Relaxed point defects in NbO2 (I41/a)

Each is one defect in a periodic cell, named by the atoms that it adds and removes. Nearby atoms may have rearranged, and its site needn't be the most stable one. Unless it was free, the lattice is the bulk crystal's, which may come from another functional.

One interstitial C atom (CNb32O64, charge +4), loosely relaxed in r2SCAN:
97
Lattice="-6.8641 -6.8641 -2.9949 -6.8641 6.8641 -2.9949 0 0 -11.9797" pbc="T T T"
Nb -11.796 -1.843 -16.563
O -11.903 0.247 -16.473
Nb -8.414 5.175 -15.161
O -7.032 -5.024 -15.03
O -9.98 1.7 -14.958
Nb -8.647 -1.937 -14.923
O -10.665 -1.802 -14.9
O -7.13 1.629 -14.929
O -6.48 5.19 -14.783
Nb -5.085 -1.636 -13.582
Nb -8.552 1.727 -13.635
O -8.644 -0.336 -13.531
O -5.216 3.099 -13.459
O -11.875 0.318 -13.447
O -5.143 0.305 -13.405
O -8.564 3.745 -13.439
O -5.066 -3.619 -13.197
O -8.622 -3.177 -13.23
O -6.437 5.323 -12.1
O -7.181 -5.209 -11.985
Nb -5.239 -5.213 -12.023
O -10.634 -1.728 -12.038
O -6.557 -1.706 -11.978
O -3.572 -1.668 -11.989
Nb -8.509 -1.597 -12.009
O -7.27 1.596 -12.046
O -9.878 1.655 -12
O -3.313 1.716 -12.028
Nb -11.897 1.684 -11.79
Nb -5.267 1.696 -11.81
Nb -4.976 -1.86 -10.639
Nb -1.745 1.727 -10.648
O -9.417 3.845 -10.57
O -8.607 -3.104 -10.491
O -8.573 -0.336 -10.456
O -1.652 -0.268 -10.478
O -5.266 0.177 -10.466
C -7.965 3.823 -10.49
Nb -5.437 5.245 -10.466
Nb -8.548 -5.042 -10.404
O -5.099 -3.812 -10.43
Nb -11.736 -1.896 -10.437
O -11.881 0.191 -10.426
Nb -8.596 1.773 -10.395
O -5.16 3.232 -10.427
O -6.467 -1.791 -9.194
O -3.835 -1.558 -9.097
Nb -5.07 1.666 -9.087
O -7.025 -5.246 -9.046
Nb -1.774 -1.704 -9.049
O -7.17 1.647 -8.999
O -3.115 1.636 -8.973
O -9.953 1.762 -8.999
O -10.534 -1.767 -8.898
O -6.427 5.28 -8.861
Nb -8.409 -1.732 -8.795
O -8.617 -0.122 -7.612
O -5.113 -3.607 -7.486
Nb -5.485 -1.6 -7.452
Nb -12.111 -1.545 -7.494
O -1.721 -0.357 -7.495
O -5.21 0.303 -7.452
O -5.157 3.054 -7.48
O -8.509 3.803 -7.54
O -8.574 -3.305 -7.426
O -11.995 0.379 -7.394
Nb -8.541 1.785 -7.366
Nb -8.438 -1.678 -6.222
O -6.43 5.151 -6.18
Nb -5.258 -5.145 -6.095
O -10.533 -1.649 -6.065
O -3.203 1.625 -6.132
O -7.177 -5.147 -6.004
Nb -1.886 -1.744 -5.99
O -7.069 1.724 -6.034
O -10.024 1.832 -6.033
O -3.872 -1.612 -5.914
O -6.506 -1.752 -5.753
Nb -8.377 5.137 -5.792
Nb -5.11 1.706 -5.74
Nb -1.708 1.613 -4.651
O -8.69 -3.046 -4.644
Nb -8.559 1.534 -4.592
O -5.079 -3.794 -4.524
O -1.677 -0.359 -4.497
O -8.606 -0.401 -4.421
O -5.224 0.166 -4.445
O -5.175 3.268 -4.379
O -8.457 3.569 -4.421
Nb -8.607 -5.01 -4.317
Nb -5.075 -1.858 -4.245
Nb -4.997 1.686 -3.08
O -3.508 -1.766 -2.969
O -3.083 1.655 -2.97
O -6.677 -1.838 -2.929
Nb -5.121 -5.029 -2.779
O -1.629 -0.143 -1.53

One interstitial C atom (CNb32O64, charge +1, atomic moments summing to 0.9 μB), loosely relaxed in r2SCAN:
97
Lattice="-6.8641 -6.8641 -2.9949 -6.8641 6.8641 -2.9949 0 0 -11.9797" pbc="T T T"
Nb -12.014 -1.552 -16.606
O -11.97 0.426 -16.493
O -7.041 -5.084 -14.96
O -10.66 -1.804 -15.012
O -9.88 1.806 -15.019
Nb -8.714 -1.731 -14.793
Nb -11.979 1.658 -14.79
O -7.234 1.739 -14.706
Nb -5.164 -1.785 -13.629
O -5.105 3.199 -13.566
O -8.596 -0.174 -13.479
C -12.645 0.136 -13.53
O -5.182 0.268 -13.5
O -8.575 3.803 -13.503
O -8.631 -3.257 -13.38
O -11.214 0.224 -13.412
Nb -8.83 1.899 -13.389
O -5.207 -3.774 -13.334
Nb -5.331 1.824 -12.208
Nb -8.469 -1.69 -12.116
Nb -1.854 -1.656 -12.111
O -6.508 4.943 -12.086
O -7.23 -5.058 -11.993
O -6.534 -1.734 -11.951
O -3.784 -1.735 -11.979
Nb -12.099 1.616 -12.039
O -7.267 1.695 -11.992
O -3.27 1.725 -11.977
O -10.498 -1.877 -11.895
O -10.031 1.85 -11.86
Nb -8.426 5.159 -11.8
O -5.136 0.352 -10.733
Nb -1.73 1.609 -10.673
Nb -8.506 -4.986 -10.559
O -8.541 3.59 -10.585
O -5.194 -3.704 -10.461
O -8.671 -0.323 -10.534
O -12.059 0.148 -10.544
O -5.219 2.943 -10.529
O -8.645 -3.081 -10.417
O -1.688 -0.325 -10.424
Nb -5.152 -1.611 -10.294
Nb -8.622 1.609 -10.294
Nb -5.16 4.993 -10.325
O -6.765 -1.661 -9.06
O -3.551 -1.755 -9.031
O -10.681 -1.655 -9.004
Nb -5.076 1.314 -8.994
O -7.04 1.639 -8.956
O -10.199 1.705 -8.977
O -7.352 -5.071 -8.933
O -3.122 1.642 -8.941
O -6.694 4.827 -8.879
Nb -8.722 -1.656 -8.8
Nb -5.151 -1.636 -7.696
Nb -8.628 1.879 -7.691
Nb -5.149 4.861 -7.606
O -5.29 -3.706 -7.546
O -8.641 -3.217 -7.457
O -12.042 0.444 -7.472
O -5.089 2.938 -7.478
O -1.726 -0.197 -7.404
O -8.643 -0.123 -7.389
O -8.643 3.791 -7.383
Nb -11.989 -1.536 -7.33
O -5.095 0.314 -7.265
Nb -5.323 -5.207 -6.273
O -7.196 1.732 -6.167
Nb -1.833 -1.773 -6.117
Nb -8.43 -1.684 -6.136
O -7.276 -5.176 -6.025
O -3.776 -1.872 -6.009
O -6.505 -1.703 -5.965
O -3.119 1.726 -5.964
O -6.484 5.197 -6.009
O -10.479 -1.609 -5.915
O -9.908 1.803 -5.902
Nb -8.429 5.166 -5.801
Nb -5.257 1.721 -5.731
O -5.202 -3.837 -4.678
O -8.611 -3.064 -4.551
O -1.695 -0.356 -4.536
O -5.07 0.125 -4.484
Nb -8.225 1.612 -4.472
O -5.144 3.33 -4.474
O -8.551 -0.282 -4.426
Nb -1.936 1.58 -4.424
O -8.469 3.637 -4.434
Nb -8.601 -4.978 -4.311
Nb -5.124 -1.851 -4.336
O -6.709 -1.763 -3.061
Nb -5.288 1.714 -3.149
Nb -4.956 -4.907 -3.015
O -3.584 -1.703 -2.984
O -3.19 1.708 -2.952
O -6.668 5.249 -2.941
O -1.724 -0.136 -1.549

One interstitial C atom (CNb32O64, charge +3, atomic moments summing to 0.9 μB), loosely relaxed in r2SCAN:
97
Lattice="-6.8641 -6.8641 -2.9949 -6.8641 6.8641 -2.9949 0 0 -11.9797" pbc="T T T"
O -11.972 0.402 -16.532
Nb -12.027 -1.583 -16.394
O -10.541 -1.783 -15.083
O -7.042 -5.072 -14.963
O -9.864 1.774 -15.002
Nb -11.946 1.615 -14.824
Nb -8.593 -1.739 -14.744
O -7.222 1.712 -14.698
Nb -5.145 -1.811 -13.638
O -5.12 3.23 -13.598
O -5.183 0.239 -13.511
O -8.576 3.81 -13.507
O -8.666 -3.277 -13.367
O -8.591 -0.191 -13.433
C -12.656 0.133 -13.434
O -11.218 0.219 -13.385
Nb -8.798 1.891 -13.366
O -5.172 -3.791 -13.344
Nb -5.308 1.774 -12.246
Nb -8.475 -1.725 -12.076
O -6.627 4.907 -12.115
O -7.202 -5.063 -12.009
O -10.623 -1.889 -11.958
O -6.554 -1.754 -11.977
O -3.747 -1.696 -12.02
Nb -1.826 -1.636 -12.04
O -7.259 1.717 -11.965
O -3.29 1.74 -11.968
O -10.035 1.872 -11.861
Nb -8.537 5.153 -11.724
O -5.154 0.34 -10.763
Nb -1.729 1.592 -10.672
Nb -8.511 -5.005 -10.601
Nb -5.154 5.01 -10.613
O -5.181 -3.702 -10.519
O -8.744 -0.358 -10.542
O -12.081 0.192 -10.538
O -5.232 2.952 -10.498
O -8.557 3.589 -10.471
O -8.686 -3.079 -10.382
O -1.651 -0.343 -10.373
Nb -5.172 -1.628 -10.322
Nb -8.634 1.581 -10.292
Nb -5.239 -5.203 -9.075
O -3.585 -1.751 -9.066
O -6.777 -1.63 -9.061
Nb -5.101 1.371 -9.053
O -10.712 -1.64 -8.995
O -10.201 1.724 -8.977
O -7.358 -5.022 -8.922
O -7.062 1.591 -8.926
O -3.127 1.626 -8.919
O -6.59 4.894 -8.901
Nb -8.695 -1.655 -8.796
Nb -5.155 -1.6 -7.702
Nb -8.645 1.82 -7.681
Nb -5.15 4.896 -7.622
O -5.286 -3.681 -7.537
O -12.034 0.453 -7.5
O -5.114 2.982 -7.469
O -8.689 -3.191 -7.418
Nb -11.979 -1.531 -7.383
O -8.583 3.765 -7.392
O -8.691 -0.159 -7.315
O -1.712 -0.18 -7.346
O -5.116 0.353 -7.304
Nb -5.343 -5.176 -6.27
Nb -1.817 -1.76 -6.053
Nb -8.435 -1.706 -6.061
O -7.215 1.737 -6.147
O -7.279 -5.131 -6.018
O -3.755 -1.813 -6.041
O -6.52 -1.707 -6.003
O -10.609 -1.611 -6.006
O -3.129 1.723 -5.97
O -6.453 5.152 -5.991
O -9.904 1.816 -5.875
Nb -8.449 5.131 -5.791
Nb -5.267 1.733 -5.746
O -5.181 -3.824 -4.667
O -8.618 -3.077 -4.525
O -1.665 -0.355 -4.458
O -5.071 0.133 -4.511
Nb -1.932 1.587 -4.464
O -5.128 3.324 -4.491
Nb -5.09 -1.832 -4.357
O -8.55 -0.3 -4.425
Nb -8.235 1.609 -4.449
O -8.442 3.652 -4.38
Nb -8.608 -5.02 -4.318
O -6.667 -1.77 -3.098
Nb -5.267 1.721 -3.135
Nb -4.958 -4.922 -3.023
O -3.561 -1.739 -2.985
O -3.174 1.701 -2.954
O -6.552 5.284 -3.043
O -1.672 -0.158 -1.585

One interstitial F atom (FNb32O64, charge -1), loosely relaxed in r2SCAN:
97
Lattice="-6.8641 -6.8641 -2.9949 -6.8641 6.8641 -2.9949 0 0 -11.9797" pbc="T T T"
O -11.935 0.165 -16.492
O -7.029 -5.147 -15.031
O -10.69 -1.722 -14.951
O -6.984 1.803 -14.922
Nb -8.758 -1.727 -14.798
O -10.068 1.739 -14.847
Nb -5.198 -1.556 -13.668
O -4.731 3.021 -13.573
O -9.007 3.846 -13.568
O -8.659 -0.156 -13.499
O -5.172 0.382 -13.52
Nb -8.485 1.931 -13.536
Nb -5.239 4.93 -13.53
O -5.134 -3.588 -13.423
O -8.571 -3.268 -13.424
O -11.886 0.404 -13.432
Nb -12.014 -1.509 -13.261
F -6.878 3.425 -12.743
Nb -1.92 -1.715 -12.187
Nb -5.23 -5.158 -12.139
Nb -8.45 -1.698 -12.143
O -7.171 -5.168 -11.966
O -6.519 -1.703 -11.965
O -3.842 -1.606 -12.039
O -10.483 -1.774 -11.895
O -7.271 1.303 -11.865
O -3.267 1.632 -11.935
O -9.902 1.752 -11.947
Nb -5.362 1.795 -11.921
Nb -8.373 5.066 -11.92
O -6.459 5.556 -11.886
Nb -11.835 1.767 -11.79
O -5.154 0.224 -10.591
Nb -1.693 1.557 -10.647
O -5.235 3.309 -10.561
O -5.123 -3.746 -10.503
O -8.574 -3.101 -10.506
O -1.704 -0.384 -10.509
O -11.988 0.184 -10.457
O -8.51 3.562 -10.539
Nb -8.555 -5.041 -10.354
O -8.711 -0.408 -10.439
Nb -5.128 -1.816 -10.326
Nb -8.604 1.511 -10.264
Nb -5.009 1.739 -9.234
O -6.985 -5.151 -9.081
O -6.71 -1.685 -9.062
O -3.608 -1.632 -8.953
O -3.093 1.737 -8.997
O -10.669 -1.735 -8.95
O -10.126 1.721 -8.865
O -7.041 1.729 -8.934
O -6.701 5.13 -8.918
Nb -8.733 -1.776 -8.801
Nb -5.178 -1.551 -7.664
O -1.726 -0.211 -7.629
Nb -8.568 1.861 -7.589
Nb -5.159 5.006 -7.597
O -8.608 -0.194 -7.469
O -12.022 0.327 -7.481
O -5.157 0.382 -7.521
O -5.137 3.063 -7.509
O -8.607 3.8 -7.516
O -5.173 -3.565 -7.403
O -8.584 -3.308 -7.393
Nb -12.007 -1.582 -7.24
Nb -1.866 -1.719 -6.237
Nb -5.291 -5.143 -6.14
Nb -8.49 -1.724 -6.134
O -7.219 -5.175 -5.963
O -6.55 -1.697 -5.965
O -3.777 -1.723 -6.002
O -9.924 1.722 -5.963
O -7.225 1.695 -5.964
O -3.229 1.694 -6.033
O -6.496 5.164 -5.958
Nb -5.283 1.727 -5.885
Nb -8.436 5.137 -5.878
O -10.513 -1.706 -5.834
Nb -11.855 1.726 -5.813
Nb -1.66 1.551 -4.691
O -5.143 0.171 -4.609
O -5.146 3.26 -4.558
O -8.578 3.599 -4.565
O -5.143 -3.783 -4.512
O -8.61 -3.098 -4.507
O -1.697 -0.38 -4.532
O -8.589 -0.328 -4.486
Nb -8.605 -5.022 -4.318
Nb -5.17 -1.852 -4.347
Nb -8.567 1.579 -4.243
Nb -4.936 1.699 -3.209
O -6.736 -1.72 -3.078
O -3.628 -1.696 -3.027
O -3.023 1.603 -3.047
O -6.732 5.068 -2.949
O -1.697 -0.186 -1.586

One interstitial F atom (FNb32O64, charge +1), loosely relaxed in r2SCAN:
97
Lattice="-6.8641 -6.8641 -2.9949 -6.8641 6.8641 -2.9949 0 0 -11.9797" pbc="T T T"
O -12.025 0.135 -16.554
O -10.668 -1.752 -15.055
Nb -8.49 4.907 -14.952
O -10.185 1.788 -14.894
Nb -8.664 -1.666 -14.81
Nb -5.137 -1.594 -13.687
Nb -8.6 1.959 -13.629
O -8.562 -3.245 -13.45
O -8.596 -0.103 -13.511
O -11.936 0.347 -13.51
O -4.993 3.029 -13.543
O -5.21 -3.61 -13.44
O -5.166 0.348 -13.368
F -7.362 3.772 -13.41
O -9.584 3.995 -13.396
Nb -11.969 -1.561 -13.3
Nb -5.303 4.958 -13.344
Nb -5.286 -5.193 -12.164
O -3.69 -1.649 -12.196
Nb -8.322 -1.666 -12.145
O -7.243 -5.214 -11.984
O -3.241 1.649 -12.028
O -9.953 1.704 -11.979
O -7.218 1.67 -11.995
O -10.396 -1.721 -11.943
O -6.384 -1.704 -11.917
Nb -11.895 1.69 -11.804
Nb -5.289 1.681 -11.777
O -6.58 5.327 -11.841
Nb -1.696 1.604 -10.662
O -8.525 3.619 -10.569
O -5.248 -3.799 -10.454
O -8.494 -3.057 -10.495
Nb -4.712 -1.955 -10.522
O -1.71 -0.399 -10.545
O -8.529 -0.339 -10.461
O -5.061 0.148 -10.471
O -5.108 3.258 -10.523
Nb -8.576 -4.975 -10.364
O -11.977 0.167 -10.368
Nb -8.577 1.579 -10.319
O -6.444 -1.71 -9.205
O -7.031 -5.282 -9.112
Nb -5.009 1.707 -9.141
O -10.517 -1.773 -9.03
O -3.065 1.709 -8.986
O -10.123 1.801 -8.951
O -6.64 5.117 -8.969
Nb -1.759 -1.721 -8.862
O -7.032 1.8 -8.934
Nb -8.43 -1.703 -8.781
O -3.894 -1.558 -8.776
Nb -5.077 5.052 -7.675
Nb -8.588 1.887 -7.637
O -5.251 -3.577 -7.506
Nb -11.752 -1.582 -7.518
Nb -5.553 -1.553 -7.467
O -1.769 -0.216 -7.531
O -11.907 0.327 -7.501
O -5.26 0.37 -7.469
O -8.551 3.862 -7.463
O -8.533 -3.312 -7.395
O -8.615 -0.08 -7.439
O -5.087 3.083 -7.445
Nb -8.541 -1.67 -6.163
Nb -1.928 -1.737 -6.178
Nb -5.286 -5.109 -6.134
O -3.837 -1.747 -6.038
O -3.218 1.661 -6.022
O -9.965 1.808 -6.01
O -7.221 1.765 -5.952
O -7.229 -5.284 -5.939
O -10.652 -1.746 -5.904
Nb -5.299 1.787 -5.87
O -6.393 5.111 -5.933
Nb -8.386 5.269 -5.934
O -6.586 -1.695 -5.779
Nb -11.888 1.732 -5.843
O -5.12 0.226 -4.673
Nb -1.67 1.627 -4.683
O -8.523 3.731 -4.666
O -5.174 -3.749 -4.515
O -8.638 -3.112 -4.501
O -1.631 -0.396 -4.542
O -8.679 -0.266 -4.489
Nb -8.607 -5.011 -4.384
O -5.049 3.159 -4.431
Nb -5.123 -1.781 -4.29
Nb -8.638 1.697 -4.289
O -7.056 -5.191 -3.109
O -6.721 -1.704 -3.08
O -7.006 1.678 -3.057
O -6.437 5.157 -3.11
O -3.537 -1.666 -2.993
O -3.041 1.505 -3.042
Nb -5.023 1.561 -3.033
O -1.629 -0.401 -1.398

One interstitial F atom (FNb32O64, charge +3), loosely relaxed in r2SCAN:
97
Lattice="-6.8641 -6.8641 -2.9949 -6.8641 6.8641 -2.9949 0 0 -11.9797" pbc="T T T"
O -11.968 0.16 -16.523
O -10.655 -1.742 -15.028
O -7.028 1.683 -14.995
O -10.155 1.764 -14.989
Nb -8.469 4.945 -14.934
Nb -8.654 -1.656 -14.808
Nb -5.134 -1.599 -13.65
Nb -8.609 1.969 -13.643
O -8.614 -0.096 -13.507
O -11.951 0.337 -13.495
O -4.978 3.056 -13.525
O -5.17 -3.615 -13.373
O -8.58 -3.227 -13.426
O -5.182 0.335 -13.429
F -7.37 3.751 -13.397
O -9.587 3.974 -13.387
Nb -11.976 -1.588 -13.279
Nb -5.294 4.962 -13.334
O -3.676 -1.605 -12.167
Nb -5.317 -5.199 -12.114
Nb -8.327 -1.656 -12.126
O -3.204 1.631 -12.081
O -7.265 -5.201 -11.995
O -7.15 1.627 -12.04
O -10.024 1.655 -12.002
O -10.409 -1.713 -11.933
O -6.395 -1.701 -11.898
O -6.578 5.339 -11.857
Nb -12.018 1.674 -11.799
Nb -5.163 1.659 -11.791
Nb -8.572 1.581 -10.676
Nb -1.685 1.63 -10.678
O -5.231 -3.819 -10.466
O -8.517 -3.066 -10.52
Nb -4.706 -1.962 -10.514
O -1.732 -0.368 -10.517
O -5.1 0.153 -10.455
O -5.195 3.244 -10.55
O -8.521 3.633 -10.467
Nb -8.65 -4.982 -10.391
O -8.509 -0.327 -10.372
O -11.909 0.171 -10.371
O -6.425 -1.782 -9.201
O -7.09 -5.264 -9.136
Nb -5.076 1.712 -9.1
O -9.927 1.792 -9.062
O -10.514 -1.796 -9.006
O -3.147 1.731 -9.044
O -7.23 1.772 -9.021
Nb -1.742 -1.735 -8.873
O -6.65 5.167 -8.944
Nb -8.408 -1.729 -8.788
O -3.888 -1.551 -8.773
Nb -5.09 5.013 -7.664
O -1.783 -0.206 -7.57
Nb -8.61 1.882 -7.593
O -5.182 -3.611 -7.485
Nb -11.72 -1.587 -7.508
Nb -5.538 -1.577 -7.456
O -8.621 -0.101 -7.472
O -11.873 0.359 -7.48
O -5.328 0.362 -7.48
O -8.552 3.861 -7.457
O -8.57 -3.312 -7.354
O -5.159 3.07 -7.436
Nb -1.922 -1.697 -6.175
Nb -5.253 -5.141 -6.1
Nb -8.506 -1.672 -6.149
O -3.292 1.676 -6.053
O -7.178 -5.255 -6.002
O -3.83 -1.714 -6.021
O -9.922 1.823 -6.008
O -7.262 1.764 -6.013
O -10.638 -1.745 -5.909
O -6.392 5.174 -5.923
Nb -8.366 5.27 -5.916
O -6.564 -1.762 -5.765
Nb -11.891 1.736 -5.81
Nb -5.308 1.73 -5.803
Nb -1.729 1.638 -4.707
O -5.161 0.16 -4.599
O -8.492 3.737 -4.644
O -5.068 -3.788 -4.53
O -8.627 -3.107 -4.486
O -1.669 -0.368 -4.509
O -8.626 -0.272 -4.493
Nb -8.558 -5.004 -4.419
O -5.143 3.22 -4.431
Nb -5.097 -1.837 -4.275
Nb -8.596 1.697 -4.29
O -7.016 -5.15 -3.105
O -6.697 -1.754 -3.07
Nb -5.009 1.641 -3.089
O -6.434 5.216 -3.065
O -3.543 -1.68 -2.959
O -3.041 1.539 -3.017
O -1.607 -0.371 -1.39

One interstitial F atom (FNb32O64, atomic moments summing to 0.9 μB), loosely relaxed in r2SCAN:
97
Lattice="-6.8641 -6.8641 -2.9949 -6.8641 6.8641 -2.9949 0 0 -11.9797" pbc="T T T"
O -12.007 0.141 -16.531
O -10.676 -1.732 -15.038
O -7.003 1.739 -14.945
O -10.182 1.793 -14.918
Nb -8.48 4.949 -14.941
Nb -8.691 -1.654 -14.816
Nb -5.137 -1.59 -13.664
Nb -8.606 1.979 -13.637
O -8.604 -0.094 -13.52
O -11.942 0.338 -13.494
O -5.178 0.339 -13.464
O -4.959 3.038 -13.519
O -5.218 -3.616 -13.41
O -8.551 -3.231 -13.449
F -7.362 3.785 -13.372
O -9.574 4.003 -13.382
Nb -5.335 4.95 -13.373
Nb -11.974 -1.586 -13.28
Nb -5.296 -5.198 -12.154
O -3.695 -1.661 -12.189
Nb -8.321 -1.653 -12.148
O -7.249 -5.21 -11.961
O -10.394 -1.714 -11.957
O -3.228 1.619 -12.018
O -9.951 1.706 -11.968
O -7.221 1.653 -11.997
O -6.386 -1.7 -11.912
Nb -11.887 1.682 -11.817
Nb -5.296 1.667 -11.837
O -6.571 5.364 -11.849
Nb -1.691 1.62 -10.656
O -5.139 3.248 -10.582
O -8.517 3.619 -10.561
O -5.244 -3.809 -10.469
O -8.509 -3.05 -10.506
Nb -4.699 -1.962 -10.516
O -1.701 -0.38 -10.525
O -8.514 -0.335 -10.455
O -5.059 0.146 -10.499
Nb -8.588 -4.966 -10.353
O -11.977 0.153 -10.407
Nb -8.583 1.587 -10.314
O -6.436 -1.732 -9.213
Nb -5.019 1.706 -9.169
O -7.051 -5.264 -9.077
O -10.503 -1.738 -9.035
O -3.078 1.737 -8.998
O -10.129 1.793 -8.957
O -6.657 5.122 -8.968
O -7.035 1.816 -8.935
Nb -8.424 -1.706 -8.781
Nb -1.737 -1.707 -8.847
O -3.89 -1.557 -8.772
Nb -5.078 4.991 -7.676
Nb -8.593 1.894 -7.634
O -5.25 -3.595 -7.513
Nb -11.71 -1.574 -7.499
Nb -5.548 -1.564 -7.464
O -1.784 -0.202 -7.525
O -8.626 -0.082 -7.453
O -11.931 0.342 -7.501
O -5.266 0.353 -7.506
O -8.571 3.865 -7.457
O -8.559 -3.312 -7.383
O -5.083 3.068 -7.448
Nb -5.298 -5.146 -6.158
Nb -8.519 -1.663 -6.162
Nb -1.927 -1.725 -6.167
O -3.245 1.645 -6.051
O -7.238 -5.276 -5.95
O -3.841 -1.76 -6.037
O -7.227 1.744 -5.984
O -9.965 1.798 -5.994
O -10.627 -1.746 -5.894
Nb -8.352 5.249 -5.9
O -6.39 5.15 -5.943
O -6.573 -1.707 -5.77
Nb -11.885 1.725 -5.83
Nb -5.31 1.711 -5.834
Nb -1.714 1.621 -4.681
O -8.52 3.713 -4.683
O -5.115 0.147 -4.596
O -5.166 -3.793 -4.538
O -8.63 -3.097 -4.498
O -1.673 -0.391 -4.516
O -8.634 -0.263 -4.484
O -5.051 3.222 -4.499
Nb -8.603 -4.997 -4.377
Nb -5.115 -1.866 -4.278
Nb -8.606 1.713 -4.279
Nb -5.019 1.654 -3.155
O -7.048 -5.175 -3.101
O -6.708 -1.728 -3.065
O -6.412 5.109 -3.139
O -3.558 -1.673 -2.982
O -3.042 1.54 -2.991
O -1.621 -0.377 -1.386

One interstitial F atom (FNb32O64, charge +2, atomic moments summing to 0.9 μB), loosely relaxed in r2SCAN:
97
Lattice="-6.8641 -6.8641 -2.9949 -6.8641 6.8641 -2.9949 0 0 -11.9797" pbc="T T T"
O -11.99 0.161 -16.539
O -10.657 -1.728 -15.05
O -7.039 1.632 -14.979
O -10.137 1.713 -14.977
Nb -8.477 4.891 -14.933
Nb -8.66 -1.654 -14.81
Nb -5.13 -1.604 -13.666
Nb -8.61 1.966 -13.587
O -8.612 -0.101 -13.502
O -11.938 0.333 -13.493
O -4.986 3.047 -13.539
O -5.189 -3.619 -13.383
O -8.561 -3.235 -13.446
O -5.181 0.331 -13.431
F -7.371 3.746 -13.419
O -9.584 3.969 -13.404
Nb -11.974 -1.592 -13.289
Nb -5.293 4.958 -13.348
O -3.678 -1.625 -12.18
Nb -5.303 -5.203 -12.129
Nb -8.321 -1.662 -12.139
O -7.249 -5.232 -11.991
O -10.405 -1.728 -11.951
O -3.244 1.628 -12.042
O -9.957 1.722 -11.981
O -7.232 1.669 -12.003
O -6.387 -1.706 -11.915
O -6.573 5.328 -11.87
Nb -11.907 1.676 -11.801
Nb -5.293 1.658 -11.813
Nb -1.715 1.611 -10.672
O -1.706 -0.398 -10.552
O -5.129 3.246 -10.573
O -8.516 3.623 -10.575
O -5.224 -3.817 -10.486
O -8.509 -3.052 -10.502
Nb -4.71 -1.962 -10.526
O -8.522 -0.336 -10.455
O -5.077 0.144 -10.484
Nb -8.59 -4.967 -10.374
O -11.965 0.15 -10.389
Nb -8.593 1.582 -10.312
O -6.429 -1.74 -9.225
Nb -5.025 1.705 -9.151
O -7.046 -5.247 -9.109
O -10.505 -1.753 -9
O -3.081 1.715 -9
O -6.643 5.108 -8.96
Nb -1.755 -1.715 -8.861
O -10.128 1.802 -8.948
O -7.048 1.824 -8.936
Nb -8.401 -1.694 -8.785
O -3.882 -1.554 -8.786
Nb -5.079 4.999 -7.673
Nb -8.593 1.895 -7.634
O -5.251 -3.592 -7.504
Nb -11.75 -1.576 -7.525
Nb -5.549 -1.567 -7.465
O -1.763 -0.215 -7.531
O -11.934 0.348 -7.471
O -5.278 0.359 -7.484
O -8.555 -3.291 -7.374
O -8.634 -0.075 -7.44
O -5.078 3.068 -7.436
O -8.563 3.869 -7.444
Nb -1.921 -1.737 -6.185
Nb -8.512 -1.65 -6.156
Nb -5.298 -5.138 -6.143
O -3.824 -1.752 -6.028
O -3.234 1.663 -6.042
O -9.953 1.844 -5.95
O -7.23 1.776 -5.959
Nb -8.378 5.327 -5.971
O -7.24 -5.292 -5.946
O -10.646 -1.733 -5.93
O -6.401 5.138 -5.932
O -6.575 -1.71 -5.766
Nb -11.892 1.74 -5.837
Nb -5.293 1.732 -5.832
Nb -1.693 1.668 -4.69
O -1.642 -0.37 -4.557
O -5.13 0.161 -4.632
O -8.487 3.779 -4.639
O -5.167 -3.778 -4.53
O -8.645 -3.095 -4.507
O -8.629 -0.251 -4.488
Nb -8.605 -4.984 -4.384
O -5.108 3.206 -4.435
Nb -5.107 -1.841 -4.287
Nb -8.592 1.714 -4.316
O -7.058 -5.157 -3.089
O -6.702 -1.729 -3.071
Nb -5.018 1.625 -3.106
O -6.436 5.19 -3.073
O -3.54 -1.676 -2.976
O -3.046 1.504 -3.019
O -1.616 -0.422 -1.399
